Relaxed structures: Cmcm YSi(010) on Pbcn AlTaO4(001)

3 cells of YSi(010) on 1 of AlTaO4(001), with [100] along [100]; the film is strained by +4.4% and −2.2% in the plane and −0.2% along its normal. The learned potential PET-MAD placed the film on the substrate, for up to three pairs of terminations. DFT then relaxed up to 6 Å on each side of the interface, with the rest of the substrate held and the rest of the film rigid, and the same atoms of each slab alone.

The interface (16 Al, 64 O, 18 Si, 16 Ta and 18 Y atoms), relaxed in r2SCAN+rVV10:
132
Lattice="4.4625 0 0 0 11.259 0 0 0 48" pbc="T T F"
O 1.744 3.396 7.011
O 0.492 9.025 7.012
O 1.119 0.545 7.15
O 1.109 6.174 7.15
Ta 2.061 1.855 8.028
Al 2.145 4.87 7.961
Ta 0.169 7.485 8.028
Al 0.086 10.501 7.96
O 3.493 0.641 8.638
O 3.2 6.27 8.638
O 3.365 3.549 8.803
O 3.328 9.179 8.8
O 1.209 4.95 9.545
O 1.023 10.581 9.543
O 1.022 2.076 9.573
O 1.209 7.707 9.573
Al 4.437 0.712 10.325
Al 2.254 6.342 10.326
Ta 4.416 3.757 10.375
Ta 2.278 9.386 10.373
O 3.459 2.095 11.133
O 3.236 7.724 11.132
O 3.277 5.021 11.184
O 3.417 10.649 11.183
O 1.04 0.651 11.901
O 1.25 3.51 11.934
O 1.191 6.28 11.903
O 0.983 9.14 11.934
Ta 2.231 1.894 12.735
Al 2.231 4.899 12.735
Ta 0 7.524 12.735
Al 0 10.529 12.735
O 3.242 3.522 13.534
O 3.452 9.151 13.534
O 3.424 0.643 13.559
O 3.27 6.272 13.559
O 1.01 2.108 14.309
O 1.193 4.987 14.285
O 1.221 7.738 14.309
O 1.039 10.616 14.285
Al 0 0.73 15.109
Ta 0 3.735 15.109
Al 2.231 6.36 15.109
Ta 2.231 9.365 15.109
O 3.452 2.108 15.909
O 3.27 4.987 15.933
O 3.242 7.738 15.909
O 3.424 10.616 15.933
O 1.039 0.643 16.659
O 1.221 3.522 16.683
O 1.193 6.272 16.659
O 1.01 9.151 16.683
Ta 2.231 1.894 17.483
Al 2.231 4.899 17.483
Ta 0 7.524 17.483
Al 0 10.529 17.483
O 3.424 0.643 18.307
O 3.242 3.522 18.283
O 3.27 6.272 18.307
O 3.452 9.151 18.283
O 1.193 4.987 19.034
O 1.039 10.616 19.034
O 1.01 2.108 19.058
O 1.221 7.738 19.058
Al 0 0.73 19.858
Ta 0 3.735 19.858
Al 2.231 6.36 19.858
Ta 2.231 9.365 19.858
O 3.456 2.108 20.656
O 3.265 4.99 20.687
O 3.226 7.749 20.675
O 3.416 10.621 20.714
O 1.022 0.621 21.427
O 1.196 6.266 21.424
O 1.206 3.537 21.49
O 1.006 9.174 21.501
Ta 2.199 1.887 22.19
Al 2.222 4.942 22.223
Ta 0.043 7.554 22.243
Al 4.46 10.555 22.276
O 3.247 3.551 22.975
O 3.429 0.693 23.078
O 3.309 6.264 23.073
O 3.429 9.185 23.077
O 1.101 2.103 23.861
O 1.289 5 23.903
O 1.168 7.711 23.886
O 0.984 10.632 23.939
Ta 4.388 3.743 24.442
Al 4.407 0.783 24.614
Al 2.346 6.327 24.605
Ta 2.306 9.355 24.606
O 3.377 4.978 25.508
O 2.978 7.749 25.527
O 3.353 10.757 25.478
O 3.821 2.261 25.572
Y 3.329 3.555 27.515
Y 3.377 7.299 27.645
Y 3.345 11.107 27.661
Si 1.133 5.436 28.315
Si 1.145 9.209 28.3
Si 1.137 1.692 28.352
Si 1.146 3.572 29.917
Si 1.156 7.32 29.914
Si 1.15 11.075 29.923
Y 3.376 5.432 30.548
Y 3.375 1.709 30.566
Y 3.381 9.194 30.572
Y 1.149 3.569 32.876
Y 1.149 7.322 32.876
Y 1.149 11.075 32.876
Si 3.381 1.69 33.539
Si 3.381 5.443 33.539
Si 3.381 9.196 33.539
Si 3.381 3.567 35.149
Si 3.381 7.32 35.149
Si 3.381 11.073 35.149
Y 1.149 1.691 35.815
Y 1.149 5.444 35.815
Y 1.149 9.197 35.815
Y 3.383 3.569 38.115
Y 3.383 7.322 38.115
Y 3.383 11.075 38.115
Si 1.15 1.692 38.805
Si 1.15 5.445 38.805
Si 1.15 9.198 38.805
Si 1.15 3.569 40.395
Si 1.15 7.322 40.395
Si 1.15 11.075 40.395
Y 3.381 1.694 40.961
Y 3.381 5.447 40.961
Y 3.381 9.2 40.961

The strained slab of Cmcm YSi(010) alone (18 Si and 18 Y atoms), relaxed in r2SCAN+rVV10:
36
Lattice="4.4625 0 0 0 11.259 0 0 0 26.88" pbc="T T F"
Y 3.379 3.561 6.817
Y 3.379 7.314 6.817
Y 3.379 11.067 6.817
Si 1.148 1.685 7.364
Si 1.148 5.438 7.364
Si 1.148 9.191 7.364
Si 1.147 3.561 8.993
Si 1.148 7.314 8.993
Si 1.148 11.067 8.993
Y 3.379 1.685 9.655
Y 3.379 5.437 9.655
Y 3.379 9.191 9.655
Y 1.147 3.56 11.972
Y 1.147 7.313 11.972
Y 1.147 11.066 11.972
Si 3.378 1.682 12.635
Si 3.378 5.435 12.635
Si 3.378 9.188 12.635
Si 3.378 3.559 14.245
Si 3.378 7.312 14.245
Si 3.378 11.065 14.245
Y 1.147 1.683 14.911
Y 1.147 5.436 14.911
Y 1.147 9.188 14.911
Y 3.38 3.56 17.211
Y 3.38 7.313 17.211
Y 3.38 11.066 17.211
Si 1.148 1.684 17.902
Si 1.148 5.437 17.902
Si 1.148 9.19 17.902
Si 1.147 3.561 19.491
Si 1.147 7.314 19.491
Si 1.147 11.067 19.491
Y 3.379 1.685 20.057
Y 3.379 5.439 20.057
Y 3.379 9.191 20.057
